Relaxed crystal structures

CsMgCrF6 (Imma), relaxed in r2SCAN+U:
{"group": "Imma", "cell": {"a": 7.254, "b": 7.261, "c": 10.312}, "sites": [["Cs", "4e", 0, 0.25, 0.6154], ["Cr", "4a", 0, 0, 0], ["Mg", "4c", 0.25, 0.25, 0.25], ["F", "4e", 0, 0.25, 0.9351], ["F", "4e", 0, 0.25, 0.318], ["F", "16j", 0.1879, 0.0533, 0.1223]]}

ScCrF6 (Fm-3m), relaxed in r2SCAN+U:
{"group": "Fm-3m", "cell": {"a": 7.831}, "sites": [["Cr", "4a", 0, 0, 0], ["Sc", "4b", 0.5, 0.5, 0.5], ["F", "24e", 0.2433, 0, 0]]}

CsMgSc7Cr8F48 (R3m), relaxed in r2SCAN+U:
{"group": "R3m", "cell": {"a": 11.13, "c": 27.163}, "sites": [["Cs", "3a", 0, 0, 0.1219], ["Mg", "3a", 0, 0, -0.0044], ["Sc", "3a", 0, 0, 0.501], ["Sc", "9b", 0.829, 0.171, 0.1675], ["Sc", "9b", 0.167, 0.833, 0.3329], ["Cr", "9b", 0.1685, 0.8315, 0.0818], ["Cr", "9b", 0.8344, 0.1656, 0.9179], ["Cr", "3a", 0, 0, 0.2512], ["Cr", "3a", 0, 0, 0.7488], ["F", "9b", 0.0885, 0.9115, 0.0408], ["F", "9b", 0.2484, 0.7516, 0.1237], ["F", "9b", 0.7526, 0.2474, 0.8766], ["F", "9b", 0.9141, 0.0859, 0.9568], ["F", "9b", 0.9173, 0.0827, 0.2105], ["F", "9b", 0.0809, 0.9191, 0.2905], ["F", "9b", 0.2523, 0.7477, 0.3757], ["F", "9b", 0.7467, 0.2533, 0.1234], ["F", "18c", 0.7421, 0.7459, 0.1239], ["F", "18c", 0.9182, 0.5798, 0.2095], ["F", "18c", 0.0811, 0.4184, 0.2907], ["F", "18c", 0.582, 0.9127, 0.0425]]}

HgSc8Cr8F48 (F-43m), relaxed in r2SCAN+U:
{"group": "F-43m", "cell": {"a": 15.705}, "sites": [["Hg", "4a", 0, 0, 0], ["Cr", "16e", 0.1269, 0.1269, 0.1269], ["Cr", "16e", 0.6254, 0.6254, 0.6254], ["Sc", "16e", 0.8749, 0.8749, 0.8749], ["Sc", "16e", 0.3757, 0.3757, 0.3757], ["F", "48h", 0.1311, 0.1311, 0.0044], ["F", "48h", 0.6251, 0.6251, 0.5038], ["F", "48h", 0.1262, 0.1262, 0.2478], ["F", "48h", 0.8743, 0.8743, 0.7469]]}

HgSc5Cr5F30 (I-4), relaxed in r2SCAN+U:
{"group": "I-4", "cell": {"a": 12.433, "c": 7.864}, "sites": [["Hg", "2a", 0, 0, 0], ["Cr", "8g", 0.2034, 0.1019, 0.2571], ["Cr", "2c", 0, 0.5, 0.25], ["Sc", "8g", 0.2, 0.0992, 0.7535], ["Sc", "2d", 0, 0.5, 0.75], ["F", "4f", 0, 0.5, 0.0069], ["F", "8g", 0.2093, 0.1038, 0.0123], ["F", "8g", 0.058, 0.1552, 0.264], ["F", "8g", 0.1584, 0.9535, 0.2643], ["F", "8g", 0.2046, 0.1026, 0.4986], ["F", "8g", 0.3484, 0.0546, 0.2558], ["F", "8g", 0.2507, 0.2473, 0.256], ["F", "8g", 0.9499, 0.3545, 0.2488]]}

HgSc5Cr5F30 (Amm2), relaxed in r2SCAN+U:
{"group": "Amm2", "cell": {"a": 3.932, "b": 17.656, "c": 17.874}, "sites": [["Hg", "2a", 0, 0, 0.1716], ["Cr", "2b", 0.5, 0, -0.0055], ["Sc", "2b", 0.5, 0, 0.5], ["Sc", "4e", 0.5, 0.1849, 0.8901], ["Cr", "4e", 0.5, 0.1054, 0.6849], ["Sc", "4e", 0.5, 0.3144, 0.6099], ["Cr", "4e", 0.5, 0.3927, 0.8177], ["F", "2a", 0, 0, -0.0069], ["F", "2a", 0, 0, 0.4982], ["F", "4d", 0, 0.1881, 0.8928], ["F", "4d", 0, 0.1048, 0.6845], ["F", "4d", 0, 0.3106, 0.6091], ["F", "4d", 0, 0.3924, 0.819], ["F", "4e", 0.5, 0.2895, 0.8459], ["F", "4e", 0.5, 0.1404, 0.7853], ["F", "4e", 0.5, 0.2085, 0.6525], ["F", "4e", 0.5, 0.3598, 0.7153], ["F", "4e", 0.5, 0.0756, 0.92], ["F", "4e", 0.5, 0.0777, 0.5822], ["F", "4e", 0.5, 0.42, 0.5661], ["F", "4e", 0.5, 0.4183, 0.921], ["F", "4e", 0.5, 0.2166, -0.0002], ["F", "2b", 0.5, 0, 0.7139], ["F", "2b", 0.5, 0, 0.2975]]}

HgSc5Cr5F30 (P1), relaxed in r2SCAN+U:
{"group": "P1", "cell": {"a": 10.339, "b": 7.566, "c": 7.697, "alpha": 90.06, "beta": 90.06, "gamma": 90.57}, "sites": [["Hg", "1a", 0.0048, 0.5116, 0.2459], ["Cr", "1a", -0.0002, -0.0001, -0.0009], ["Cr", "1a", 0.3129, 0.2462, -0.0009], ["Cr", "1a", 0.6866, 0.7542, 0.0006], ["Cr", "1a", 0.3173, 0.7554, 0.4995], ["Cr", "1a", 0.6835, 0.2445, 0.5016], ["Sc", "1a", 0.0001, -0.0013, 0.5004], ["Sc", "1a", 0.3193, 0.2563, 0.5001], ["Sc", "1a", 0.6812, 0.7439, 0.5004], ["Sc", "1a", 0.3167, 0.7484, -0.0014], ["Sc", "1a", 0.6827, 0.2516, 0.0014], ["F", "1a", 0.1332, 0.1789, 0.0281], ["F", "1a", 0.8678, 0.1721, 0.0337], ["F", "1a", 0.1317, 0.8275, 0.9634], ["F", "1a", 0.8663, 0.8209, 0.9685], ["F", "1a", 0.3585, 0.007, 0.0379], ["F", "1a", 0.2731, 0.4906, 0.9625], ["F", "1a", 0.6405, 0.9933, 0.9627], ["F", "1a", 0.7259, 0.5096, 0.0346], ["F", "1a", 0.4926, 0.303, 0.968], ["F", "1a", 0.5071, 0.6977, 0.0334], ["F", "1a", 0.1331, 0.1898, 0.4718], ["F", "1a", 0.8583, 0.1768, 0.4666], ["F", "1a", 0.1423, 0.8217, 0.5359], ["F", "1a", 0.8675, 0.8079, 0.5343], ["F", "1a", 0.3605, 0.9979, 0.4618], ["F", "1a", 0.2761, 0.5118, 0.5376], ["F", "1a", 0.6399, 0.0021, 0.5385], ["F", "1a", 0.7241, 0.4882, 0.4652], ["F", "1a", 0.5078, 0.3081, 0.5372], ["F", "1a", 0.4928, 0.6917, 0.463], ["F", "1a", 0.0038, 0.9562, 0.2424], ["F", "1a", -0.004, 0.0474, 0.7571], ["F", "1a", 0.3316, 0.2945, 0.2417], ["F", "1a", 0.2978, 0.2032, 0.756], ["F", "1a", 0.7038, 0.7964, 0.2441], ["F", "1a", 0.6665, 0.7063, 0.7585], ["F", "1a", 0.2872, 0.7267, 0.2562], ["F", "1a", 0.3504, 0.7811, 0.7425], ["F", "1a", 0.6512, 0.2197, 0.2581], ["F", "1a", 0.7147, 0.2745, 0.7444]]}
